Relaxed structures: amorphous SiO2/HfO2 with an oxide layer of 75% P and 25% Mg

Each slab has the added oxide between SiO2 below and HfO2 above. Learned potentials melted, quenched and relaxed it. DFT then relaxed only its middle, for up to 12 steps.

A slab (Hf24Mg2O113P6Si24), relaxed in r2SCAN:
169
Lattice="10.5 0 0 0 10.5 0 0 0 30" pbc="T T F"
O 6.674 5.241 5.364
O 9.338 4.465 5.505
O 5.724 2.921 5.609
O 8.583 6.984 5.594
O 5.652 0.36 5.738
O 3.814 4.537 5.819
O 0.122 8.522 5.836
O 7.84 9.416 5.832
O 0.932 2.723 5.881
Si 8.158 5.497 5.994
O 5.369 8.294 5.984
O 1.144 0.239 6.079
Si 5.435 4.437 6.063
O 3.397 1.702 6.172
O 3.029 6.829 6.201
Si 9.041 8.372 6.25
Si 5.002 1.686 6.355
Si 6.322 9.556 6.398
Si 0.051 3.935 6.459
Si 1.845 1.586 6.581
O 1.177 5.092 6.681
O 2.973 9.179 6.726
Si 1.333 9.261 6.683
Si 2.759 5.348 6.782
Si 4.019 7.942 6.816
O 5.596 4.886 7.625
O 8.157 5.403 7.622
O 5.412 1.902 7.9
O 9.838 3.473 7.854
O 8.956 8.503 7.872
O 6.14 9.698 8.016
O 1.737 1.59 8.201
O 0.969 8.95 8.239
O 4.577 7.365 8.253
O 3.217 5.222 8.365
Si 8.679 4.283 8.672
Si 4.744 5.787 8.678
O 9.903 0.354 8.934
Si 9.995 9.21 8.885
O 7.448 3.324 9.13
Si 6.283 2.225 9.234
Si 0.492 1.521 9.265
Si 6.08 9.934 9.611
O 6.907 0.832 9.78
O 9.449 4.849 9.942
O 5.235 5.74 10.161
O 6.77 8.668 10.341
O 5.306 2.819 10.37
O 9.892 8.752 10.41
O 4.657 10.189 10.433
O 0.478 2.305 10.556
O 7.436 5.308 11.399
Si 9.048 5.252 11.441
Si 5.878 5.652 11.638
O 9.883 6.574 11.747
Si 9.681 8.153 11.899
Si 5.304 2.859 11.978
Si 6.701 8.463 11.97
Si 4.634 10.422 12.077
O 5.812 7.131 12.304
O 4.469 1.522 12.426
O 5.031 4.435 12.352
O 8.205 8.398 12.482
O 9.544 4.246 12.646
O 6.063 9.819 12.582
O 6.795 2.656 12.682
O 3.603 9.441 12.874
O 0.2 8.72 12.989
P 8.982 4.638 14.061
O 7.983 5.7 14.052
P 7.007 2.559 14.231
O 8.413 3.229 14.518
Si 3.462 9.067 14.466
O 7.093 1.137 14.628
Si 0.54 8.631 14.573
O 2.107 8.246 14.656
O 5.923 3.373 14.936
O 10.24 4.908 14.981
O 3.626 0.052 15.1
O 4.535 8.024 15.235
O 10.214 7.398 15.301
O 0.292 10.029 15.279
P 10.266 6.079 16.15
O 6.009 6.221 16.16
Mg 6.855 0.598 16.432
O 3.699 5.747 16.367
P 4.697 6.962 16.379
P 3.684 0.375 16.677
O 9.481 2.288 16.661
O 3.318 1.852 16.842
Hf 5.55 4.251 16.809
O 8.996 5.875 16.918
O 1.068 5.965 16.877
O 8.357 9.997 16.897
O 5.142 0.109 17.049
Hf 10.287 0.405 16.971
O 2.682 9.878 17.245
O 7.105 2.578 17.25
O 4.421 7.539 17.787
P 8.542 2.53 17.859
O 0.966 1.508 18.305
O 4.161 3.983 18.287
O 6.539 4.827 18.336
Hf 2.76 5.914 18.372
O 10.386 9.727 18.544
O 8.992 3.804 18.634
O 8.733 1.242 18.704
O 6.968 7.616 18.655
O 9.401 7.567 18.835
Hf 8.245 9.263 18.762
Hf 2.706 2.461 18.948
Hf 8.159 5.973 18.981
O 1.657 4.448 19.091
O 3.686 0.751 19.22
O 1.91 7.481 19.179
Mg 2.821 9.435 19.192
O 6.582 9.8 19.798
O 6.428 2.461 19.958
Hf 0.101 0.758 20.138
Hf 5.483 4.194 20.118
O 4.103 6.039 20.08
Hf 5.496 7.636 20.091
Hf 5.373 0.805 20.228
Hf 0.29 8.099 20.192
Hf 0.035 3.909 20.257
O 9.57 5.761 20.544
O 1.396 9.726 20.54
O 1.388 2.357 20.551
O 6.717 5.925 20.555
O 4.216 9.159 20.609
O 4.002 2.757 20.651
O 9.226 9.527 20.671
O 9.372 2.401 20.762
O 0 0.702 22.289
O 5.249 0.694 22.285
O 5.243 4.197 22.28
O 10.494 4.211 22.286
O 0.002 7.716 22.297
O 5.25 7.692 22.288
O 2.719 0.701 22.481
O 7.97 0.701 22.485
O 2.714 4.2 22.473
O 7.966 4.207 22.48
O 2.72 7.703 22.485
O 7.972 7.705 22.492
Hf 3.83 2.451 22.762
Hf 9.079 2.456 22.766
Hf 3.834 5.949 22.763
Hf 9.084 5.955 22.776
Hf 3.835 9.451 22.768
Hf 9.088 9.456 22.78
Hf 1.246 0.704 23.874
Hf 6.495 0.699 23.873
Hf 1.246 4.204 23.869
Hf 6.492 4.199 23.868
Hf 1.252 7.705 23.88
Hf 6.497 7.698 23.876
O 5.195 2.45 24.238
O 10.446 2.463 24.24
O 5.199 5.943 24.241
O 10.453 5.959 24.25
O 5.2 9.447 24.246
O 2.389 2.455 24.291
O 7.637 2.452 24.291
O 2.396 5.95 24.291
O 7.642 5.948 24.3
O 2.395 9.456 24.297
O 7.641 9.452 24.302
O 10.451 9.463 24.26

A slab (Hf24Mg2O113P6Si24), relaxed in r2SCAN:
169
Lattice="10.5 0 0 0 10.5 0 0 0 30" pbc="T T F"
O 9.456 5.36 5.359
O 6.75 5.894 5.381
O 4.896 7.964 5.355
O 4.37 0.25 5.656
O 1.628 4.806 5.742
O 0.571 7.324 5.656
O 4.18 5.397 5.813
O 2.514 9.02 5.757
Si 5.356 6.507 5.974
O 6.089 2.103 6.122
O 3.513 2.834 6.101
Si 0.357 5.767 6.095
Si 4.083 9.208 6.08
O 0.042 10.028 6.11
Si 8.049 5.33 6.186
Si 1.043 8.726 6.316
Si 3.06 4.377 6.414
Si 4.574 1.642 6.474
O 7.927 3.803 6.694
O 8.487 1.21 6.891
Si 7.349 2.369 7.103
Si 9.803 0.37 7.314
O 8.207 6.273 7.506
O 5.62 6.753 7.557
O 0.142 5.611 7.715
O 4.476 9.098 7.66
O 1.114 8.47 7.908
O 0.369 1.413 8.018
O 2.906 4.525 8.037
O 4.504 1.344 8.078
O 9.441 9.755 8.442
Si 4.758 7.742 8.494
O 6.78 2.412 8.639
Si 9.351 6.058 8.62
O 3.315 7.041 8.661
Si 0.017 8.71 9.066
Si 5.591 1.519 9.268
Si 2.92 5.596 9.27
O 9.638 7.414 9.424
Si 0.383 1.677 9.618
O 6.291 0.119 9.737
O 8.883 5.006 9.76
O 0.243 3.251 9.895
O 5.481 8.13 9.895
O 1.53 5.736 10.127
O 0.946 9.054 10.324
O 9.617 0.963 10.399
O 1.676 1.15 10.441
O 4.068 5.381 10.399
O 4.883 2.183 10.579
Si 5.644 9.495 10.731
Si 9.678 4.076 10.802
O 4.275 10.238 11.235
O 3.178 7.746 11.47
O 8.719 3.028 11.592
Si 1.728 8.48 11.63
Si 4.435 1.257 11.841
Si 1.228 5.811 11.758
Si 3.889 6.248 11.803
Si 9.267 1.532 11.878
O 10.468 4.842 11.985
Si 1.688 0.874 12.051
O 6.529 9.348 12.104
O 0.769 7.308 12.215
O 3.03 1.649 12.543
O 2.613 5.461 12.526
O 5.255 6.38 12.538
O 1.802 9.831 12.527
O 0.24 1.417 12.687
O 8.26 0.662 12.757
O 5.65 1.221 12.926
Si 6.796 0.088 13.129
Mg 6.3 5.751 13.914
O 9.024 2.918 14.398
O 8.11 5.314 14.414
O 6.765 10.144 14.703
Mg 10.319 1.413 14.803
O 1.249 2.885 14.854
P 8.7 4.152 15.169
O 4.913 5.42 15.201
O 0.942 10.421 15.581
O 8.898 0.454 15.725
O 10.155 4.675 15.828
P 7.498 0.094 16.047
P 0.797 3.554 16.096
O 7.719 3.808 16.327
O 6.684 1.208 16.716
P 4.92 5.622 16.673
O 10.479 2.531 16.94
O 7.527 9.306 16.933
P 0.914 9.763 16.897
O 3.514 0.998 16.979
O 1.958 4.025 16.998
O 4.938 9.217 17.042
O 6.188 6.427 17.086
O 0.136 8.469 17.121
O 2.486 9.151 17.07
O 3.681 6.338 17.249
O 4.994 4.196 17.39
P 3.776 10.084 17.399
Hf 6.978 2.946 17.975
O 0.724 0.156 18.137
Hf 3.369 2.92 18.15
Hf 6.71 8.035 18.221
O 8.694 3.962 18.659
O 1.431 6.354 18.749
O 8.38 1.489 18.754
O 8.409 6.903 18.766
Hf 3.07 7.583 18.808
O 5.106 2.009 18.861
Hf 10.147 2.525 18.923
Hf 10.314 7.733 19.044
O 3.684 9.956 18.984
O 1.757 2.181 19.105
O 5.027 7.319 19.256
O 6.589 9.636 19.633
O 3.392 4.271 19.721
O 6.519 4.286 19.668
O 1.597 8.749 19.751
O 9.463 9.174 19.975
Hf 1.575 0.257 20.128
Hf 5.129 0.536 20.214
Hf 8.429 5.313 20.15
Hf 8.314 0.179 20.266
O 10.468 3.994 20.305
Hf 1.578 5.135 20.332
Hf 5.106 5.536 20.308
O 10.268 1.191 20.645
O 10.233 6.491 20.728
O 3.171 6.592 20.743
O 3.272 1.099 20.857
O 6.771 1.432 20.881
O 6.839 6.484 20.859
O 1.508 0.115 22.409
O 5.017 0.115 22.41
O 8.508 0.113 22.413
O 1.508 5.365 22.409
O 5.014 5.366 22.411
O 8.508 5.362 22.413
O 1.507 2.639 22.602
O 5.01 2.64 22.604
O 8.507 2.638 22.61
O 1.509 7.89 22.601
O 5.012 7.89 22.605
O 8.51 7.889 22.607
Hf 3.259 1.526 22.893
Hf 6.758 1.523 22.898
Hf 10.257 1.523 22.896
Hf 3.26 6.776 22.893
Hf 6.761 6.773 22.897
Hf 10.258 6.774 22.895
Hf 1.509 4.11 23.991
Hf 5.01 4.109 23.993
Hf 8.508 4.109 23.996
Hf 1.511 9.36 23.992
Hf 5.013 9.36 23.994
Hf 8.511 9.359 23.996
O 6.76 0.15 24.372
O 3.26 0.152 24.362
O 10.259 0.152 24.368
O 3.257 2.962 24.417
O 6.756 2.959 24.424
O 10.259 2.961 24.421
O 3.258 5.402 24.363
O 6.758 5.4 24.37
O 10.257 5.402 24.367
O 3.26 8.212 24.418
O 6.761 8.209 24.423
O 10.262 8.211 24.419

A slab (Hf24Mg2O113P6Si24), relaxed in r2SCAN:
169
Lattice="10.5 0 0 0 10.5 0 0 0 30" pbc="T T F"
O 3.771 7.743 5.463
O 9.585 5.311 5.567
O 9.933 0.17 5.741
O 9.465 2.635 5.69
O 1.26 6.575 5.74
O 5.697 9.625 5.744
O 1.648 9.165 5.841
O 7.476 1.032 6.104
O 9.752 8.157 6.12
O 6.062 6.858 6.234
Si 2.315 7.725 6.159
Si 10.224 6.617 6.305
Si 5.131 8.196 6.25
O 4.958 1.707 6.44
Si 9.016 1.282 6.457
Si 9.757 3.975 6.495
Si 0.182 9.459 6.457
Si 6.038 0.501 6.567
O 5.662 4.224 6.809
O 0.708 3.971 7.212
Si 4.71 3.021 7.378
O 3.136 3.356 7.406
Si 5.891 5.716 7.408
O 8.655 4.036 7.683
O 2.402 7.455 7.77
O 4.741 8.423 7.821
O 9.818 6.382 7.876
O 0.458 9.829 8.033
O 6.136 0.165 8.126
O 9.345 1.273 8.078
Si 1.774 3.389 8.277
O 4.539 5.926 8.3
O 7.151 5.95 8.397
Si 8.667 5.42 8.517
Si 3.788 7.325 8.576
O 1.317 1.88 8.708
Si 0.189 0.711 8.867
O 5.104 2.772 8.923
O 2.175 4.065 9.695
Si 5.999 10.337 9.691
O 9.217 5.319 10.022
O 3.477 7.794 10.104
O 4.441 10.215 10.097
O 6.733 8.953 10.238
Si 5.96 2.703 10.255
O 7.009 3.969 10.293
O 10.167 0.575 10.368
O 6.524 1.203 10.467
O 5.993 6.326 11.017
Si 3.82 9.073 11.075
Si 2.085 3.681 11.314
O 5.128 3.422 11.508
Si 6.158 4.779 11.467
Si 9.762 4.96 11.482
Si 6.34 7.883 11.459
O 2.289 2.029 11.573
O 0.516 4.006 11.565
O 9.687 8.939 11.664
Si 9.81 0.026 11.822
O 2.64 9.85 11.856
O 4.992 8.536 12.077
O 8.671 4.065 12.253
O 2.976 4.483 12.316
O 9.909 6.377 12.267
O 8.42 0.618 12.53
Si 2.059 0.733 12.505
O 7.576 7.728 12.493
Si 9.19 7.757 12.636
O 0.49 0.472 12.787
O 6.425 4.825 13.105
Mg 4.244 3.941 13.645
Si 7.851 4.171 13.62
O 7.367 2.554 13.788
P 7.886 1.101 13.917
O 2.551 0.925 14.039
O 9.662 8.163 14.13
O 3.127 7.725 14.328
O 6.935 0.177 14.555
O 9.254 1.255 14.723
O 8.66 4.962 14.723
O 1.557 5.777 14.788
O 4.315 2.415 14.898
O 4.049 5.374 14.898
P 2.982 6.417 15.054
P 3.516 1.197 15.246
O 0.133 3.204 15.333
O 4.338 10.378 15.326
P 10.032 8.478 15.613
Hf 0.006 5.19 15.813
O 0.941 8.941 15.774
P 9.638 2.225 15.888
O 6.127 7.858 15.96
Mg 2.906 8.87 15.974
O 9.038 9.496 16.11
O 8.229 2.844 16.236
O 9.773 7.096 16.332
O 2.676 1.241 16.533
O 2.948 6.862 16.57
Hf 5.921 9.696 16.574
O 10.199 1.518 17.066
O 6.626 4.627 17.103
O 7.263 0.44 17.431
P 7.844 3.814 17.493
O 9.109 4.69 17.544
O 0.903 5.321 17.606
Hf 6.215 6.698 17.554
O 4.017 9.562 17.735
Hf 9.366 10.386 18.028
O 6.374 8.614 18.357
Hf 2.624 6.163 18.523
Hf 9.771 6.582 18.541
O 9.181 8.519 18.463
Hf 2.856 0.608 18.62
O 4.681 1.616 18.643
O 4.536 6.86 18.557
O 1.081 7.582 18.579
O 7.698 2.9 18.659
O 7.774 6.539 18.806
O 0.804 10.359 18.854
O 3.359 4.468 19.129
Hf 6.638 1.053 19.337
O 8.441 0.063 19.781
Hf 4.612 8.497 19.933
Hf 4.22 3.037 20.107
Hf 7.73 8.453 20.059
O 2.936 9.737 20.105
Hf 1.165 8.747 20.156
O 2.69 1.864 20.33
O 5.974 9.967 20.345
O 2.691 7.249 20.439
O 9.711 7.364 20.524
O 6.128 7.341 20.648
O 6.077 2.365 20.654
O 0.868 3.262 22.208
O 4.374 3.261 22.201
O 7.872 3.262 22.204
O 0.873 8.513 22.218
O 4.375 8.514 22.218
O 7.876 8.516 22.219
O 0.872 0.735 22.405
O 4.373 0.734 22.404
O 7.873 0.735 22.412
O 0.874 5.987 22.405
O 4.374 5.987 22.401
O 7.873 5.989 22.406
Hf 6.122 1.85 22.69
Hf 2.623 1.851 22.688
Hf 9.622 1.853 22.694
Hf 2.624 7.104 22.699
Hf 6.123 7.105 22.698
Hf 9.624 7.105 22.7
Hf 0.872 4.516 23.792
Hf 4.373 4.514 23.786
Hf 7.871 4.514 23.79
Hf 0.873 9.769 23.8
Hf 4.372 9.768 23.801
Hf 7.873 9.767 23.805
O 2.622 0.418 24.222
O 6.119 0.415 24.226
O 9.624 0.417 24.226
O 2.624 3.223 24.157
O 6.121 3.22 24.159
O 9.619 3.222 24.165
O 2.624 5.663 24.219
O 6.12 5.661 24.219
O 9.622 5.662 24.22
O 2.623 8.475 24.172
O 6.124 8.472 24.174
O 9.626 8.474 24.175

A slab (Hf24Mg2O113P6Si24), relaxed in r2SCAN:
169
Lattice="10.5 0 0 0 10.5 0 0 0 30" pbc="T T F"
O 0.125 0.099 5.301
O 0.422 7.996 5.359
O 2.744 9.601 5.508
O 8.546 9.056 5.605
O 8.246 1.367 5.726
Si 1.164 9.407 5.767
O 7.656 3.997 5.91
O 8.871 6.288 5.868
Si 9.131 0.048 6.008
Si 9.46 7.758 6.089
O 6.388 6.367 6.445
O 4.395 0.877 6.458
O 4.925 8.612 6.523
Si 7.702 5.45 6.644
Si 7.792 2.586 6.715
Si 3.871 9.848 6.693
O 3.899 6.18 7.165
Si 5.206 7.167 7.206
O 3.931 3.467 7.269
O 6.352 2.299 7.369
O 1.158 9.436 7.378
Si 4.771 2.083 7.501
O 9.299 10.493 7.637
O 9.624 7.905 7.724
O 8.867 2.793 7.926
Si 3.706 4.853 8.101
O 7.91 5.144 8.25
Si 10.282 9.322 8.185
O 3.472 9.816 8.281
O 2.251 5.004 8.8
O 5.641 7.363 8.771
O 4.45 1.598 9.014
Si 8.786 3.986 9.037
O 4.929 4.971 9.216
O 10.239 4.518 9.411
Si 3.85 0.189 9.587
O 10.474 9.2 9.76
Si 1.143 5.105 9.954
Si 5.536 6.319 9.967
O 2.418 0.364 10.289
O 1.033 6.688 10.258
O 7.868 3.674 10.372
O 7.005 6.603 10.647
Si 0.324 8.019 10.827
O 4.803 10.018 10.759
O 4.443 6.667 11.146
O 1.523 4.21 11.26
O 9.434 7.529 11.46
Si 1.896 10.325 11.719
Si 7.261 4.151 11.82
O 5.644 4.538 11.775
O 1.374 8.785 11.797
O 0.635 0.791 11.9
Si 8.045 6.865 11.877
O 8.419 0.917 12.181
O 9.954 3.092 12.345
O 8.195 5.344 12.426
Si 4.661 5.676 12.42
Si 4.72 10.152 12.406
Si 9.898 1.477 12.588
Si 0.824 3.936 12.712
O 3.159 10.48 12.739
O 5.754 0.834 12.808
O 7.201 3.022 12.949
O 7.489 7.859 13.027
Si 7.187 1.444 13.123
O 3.222 5.316 13.081
O 0.809 5.511 13.367
O 5.16 8.913 13.355
O 5.457 6.332 13.633
Si 6.142 7.752 13.91
O 1.359 3.107 13.971
O 10.041 0.971 14.141
P 2.172 5.917 14.114
O 2.302 7.375 14.394
O 7.625 1.196 14.698
P 9.068 1.362 15.296
O 2.261 5.122 15.4
O 6.491 7.675 15.5
O 9.41 2.783 15.671
Hf 0.77 3.769 15.847
O 6.237 5.265 16.341
O 9.248 0.34 16.366
Mg 2.602 7.853 16.392
O 10.133 5.415 16.455
O 4.37 7.023 16.619
O 10.126 7.98 16.609
P 5.854 6.796 16.682
O 4.55 3.408 16.863
O 1.582 2.707 17.166
O 7.01 2.942 17.344
P 5.838 3.961 17.291
P 10.385 6.647 17.334
O 1.933 9.52 17.261
O 1.453 6.633 17.596
Hf 10.483 9.794 17.633
O 6.544 7.16 17.956
O 9.591 6.6 18.65
O 5.933 4.61 18.71
O 8.454 9.215 18.669
O 1.052 0.723 18.979
O 9.18 1.205 19.041
Hf 2.153 2.655 19.07
O 0.93 4.447 19.102
O 0.578 8.587 19.116
O 3.565 0.976 19.19
O 3.419 4.342 19.235
Hf 7.749 2.522 19.264
O 8.593 4.293 19.315
Mg 7.574 6.044 19.317
O 3.37 7.83 19.278
Hf 2.27 5.977 19.414
Hf 2.374 9.698 19.482
O 6.772 0.446 19.751
P 7.626 9.65 19.84
O 6.616 8.61 20.297
O 6.112 2.714 20.526
Hf 4.935 4.406 20.598
Hf 10.079 4.435 20.621
Hf 10.337 0.985 20.695
Hf 4.848 1.092 20.701
O 0.925 2.649 20.743
O 6.046 6.092 20.704
Hf 4.848 7.696 20.713
Hf 10.17 7.819 20.703
O 0.915 6.297 20.858
O 8.695 9.736 21.042
O 8.848 6.262 21.127
O 1.023 9.748 21.123
O 3.915 9.678 21.064
O 8.883 2.616 21.185
O 3.652 2.657 21.175
O 3.557 6.087 21.151
O 4.755 0.92 22.796
O 10.008 0.922 22.808
O 4.755 4.427 22.801
O 10.007 4.424 22.809
O 4.755 7.92 22.798
O 10.008 7.918 22.808
O 2.228 0.92 22.994
O 7.48 0.921 22.998
O 2.226 4.424 22.989
O 7.481 4.422 22.998
O 2.225 7.918 22.995
O 7.479 7.922 23.001
Hf 3.344 2.673 23.276
Hf 8.598 2.671 23.289
Hf 3.346 6.171 23.281
Hf 8.597 6.173 23.292
Hf 3.343 9.669 23.278
Hf 8.595 9.672 23.29
Hf 0.763 0.92 24.389
Hf 6.006 0.92 24.383
Hf 0.763 4.421 24.39
Hf 6.009 4.422 24.386
Hf 0.761 7.919 24.393
Hf 6.005 7.921 24.387
O 1.91 2.674 24.805
O 4.713 2.672 24.75
O 7.154 2.671 24.81
O 9.967 2.671 24.763
O 1.909 6.167 24.812
O 4.711 6.18 24.759
O 7.153 6.17 24.814
O 9.965 6.177 24.769
O 1.911 9.668 24.811
O 4.712 9.673 24.751
O 7.154 9.672 24.814
O 9.968 9.673 24.762

A slab (Hf24Mg2O113P6Si24), relaxed in r2SCAN:
169
Lattice="10.5 0 0 0 10.5 0 0 0 30" pbc="T T F"
O 7.008 1.477 5.373
O 7.602 4.289 5.406
O 7.91 9.407 5.458
O 3.692 1.853 5.573
O 8.846 6.849 5.631
O 3.615 4.779 5.673
O 2.352 7.379 5.749
O 5.194 10.15 5.777
O 0.074 8.82 5.981
Si 6.789 10.482 6.017
Si 7.038 2.917 6.143
O 2.514 9.981 6.075
Si 9.007 8.393 6.184
Si 3.836 0.393 6.327
Si 3.943 3.288 6.327
Si 7.943 5.652 6.278
Si 2.973 6.073 6.496
Si 1.629 8.667 6.469
O 6.534 6.389 6.59
O 5.534 3.272 6.683
O 1.665 5.462 7.247
O 8.116 2.613 7.309
O 4.109 6.675 7.502
O 2.869 3.189 7.557
O 8.678 5.124 7.642
O 6.96 10.434 7.638
O 8.649 8.45 7.782
O 3.984 0.674 7.932
O 0.127 3.354 7.861
Si 5.672 6.67 7.922
Si 1.584 4.051 8.025
O 1.655 8.47 8.095
Si 9.042 3.619 8.156
O 6.181 8.06 8.617
Si 7.398 9.168 8.558
O 5.913 5.393 8.89
Si 3.579 0.598 9.46
O 1.369 4.471 9.62
Si 1.769 8.812 9.682
O 2.128 10.409 9.668
O 9.121 3.636 9.751
O 3.436 2.096 10
O 7.93 9.641 9.987
O 4.851 10.444 10.256
Si 0.034 4.157 10.494
Si 5.864 5.122 10.514
O 3.016 8.213 10.559
O 0.456 8.381 10.589
O 5.496 3.559 10.695
Si 4.238 2.722 11.231
O 7.275 5.428 11.227
O 4.702 5.914 11.33
O 9.907 5.393 11.354
O 8.905 1.148 11.458
O 0.37 2.899 11.454
Si 8.213 10.2 11.472
Si 5.23 0.096 11.843
O 3.04 3.596 11.883
Si 8.52 5.063 12.185
Si 3.071 8.637 12.158
Si 0.281 8.735 12.213
O 6.769 10.295 12.181
O 4.803 1.609 12.256
Si 9.639 2.288 12.315
O 9.27 9.285 12.286
O 1.709 9.507 12.447
O 8.563 3.469 12.58
O 4.319 9.535 12.616
Si 4.417 6.204 12.923
O 3.208 7.27 12.989
O 1.425 5.091 13.08
P 2.549 4.147 13.236
O 10.401 1.672 13.635
O 8.58 5.869 13.577
O 5.753 6.601 13.626
O 0.35 7.809 13.604
O 3.832 4.856 13.758
O 2.187 2.888 14.089
Mg 10.469 5.611 14.307
P 0.704 2.483 14.751
O 10.485 3.76 14.953
Hf 7.079 6.255 15.081
P 0.654 8.258 15.182
O 1.913 9.061 15.393
O 0.72 6.791 15.718
O 9.927 8.943 15.699
O 1.071 1.542 15.83
O 7.664 7.868 15.779
O 7.819 4.855 16.218
Mg 2.408 0.275 16.5
O 5.499 6.053 16.524
O 4.087 1.351 16.563
O 3.019 5.952 16.861
Hf 8.642 8.486 17.38
O 0.349 4.304 17.527
P 4.355 6.239 17.53
O 5.882 2.908 17.618
O 7.449 10.034 17.638
Hf 1.163 5.983 17.745
P 4.665 2.002 17.8
Hf 6.963 4.764 17.962
O 0.021 9.587 18.133
O 10.13 7.15 18.236
O 4.33 7.615 18.195
O 7.544 6.805 18.332
O 3.545 2.744 18.593
O 4.653 5.154 18.6
O 2.125 0.31 18.663
O 4.964 0.815 18.841
O 10.43 1.499 18.77
O 8.507 3.792 18.856
P 0.607 0.172 19.019
Hf 0.233 3.411 19.343
Hf 6.809 10.281 19.415
O 1.634 5.077 19.548
O 1.945 7.74 19.556
O 8.537 8.855 19.727
Hf 0.022 8.061 19.988
O 7.216 1.541 20.128
O 5.987 8.486 20.115
O 6.815 5.151 20.187
Hf 3.819 8.042 20.192
Hf 3.306 1.271 20.315
Hf 3.377 4.395 20.272
Hf 7.479 7.093 20.304
O 1.873 2.707 20.427
O 0.489 10.111 20.468
Hf 7.721 3.362 20.644
O 4.15 6.229 20.931
O 9.487 6.561 20.869
O 3.961 9.915 20.901
O 4.497 2.807 20.953
O 9.63 3.035 20.985
O 8.28 1.045 22.569
O 3.03 1.063 22.569
O 8.28 4.546 22.563
O 3.031 4.556 22.562
O 8.28 8.049 22.567
O 3.03 8.065 22.566
O 0.309 1.056 22.765
O 5.559 1.054 22.762
O 0.309 4.553 22.764
O 5.559 4.553 22.758
O 0.307 8.058 22.766
O 5.559 8.057 22.76
Hf 4.444 2.804 23.047
Hf 9.695 2.803 23.05
Hf 4.447 6.305 23.044
Hf 9.697 6.303 23.049
Hf 4.443 9.806 23.051
Hf 9.693 9.805 23.053
Hf 7.032 4.548 24.148
Hf 7.029 1.049 24.153
Hf 1.78 1.058 24.156
Hf 1.785 4.556 24.151
Hf 7.03 8.049 24.151
Hf 1.782 8.059 24.153
O 3.078 2.812 24.524
O 8.324 2.797 24.521
O 3.08 6.309 24.517
O 8.329 6.293 24.521
O 3.075 9.81 24.526
O 8.324 9.794 24.527
O 0.634 2.808 24.581
O 5.883 2.802 24.575
O 0.64 6.308 24.575
O 5.887 6.302 24.572
O 0.633 9.81 24.582
O 5.882 9.802 24.579
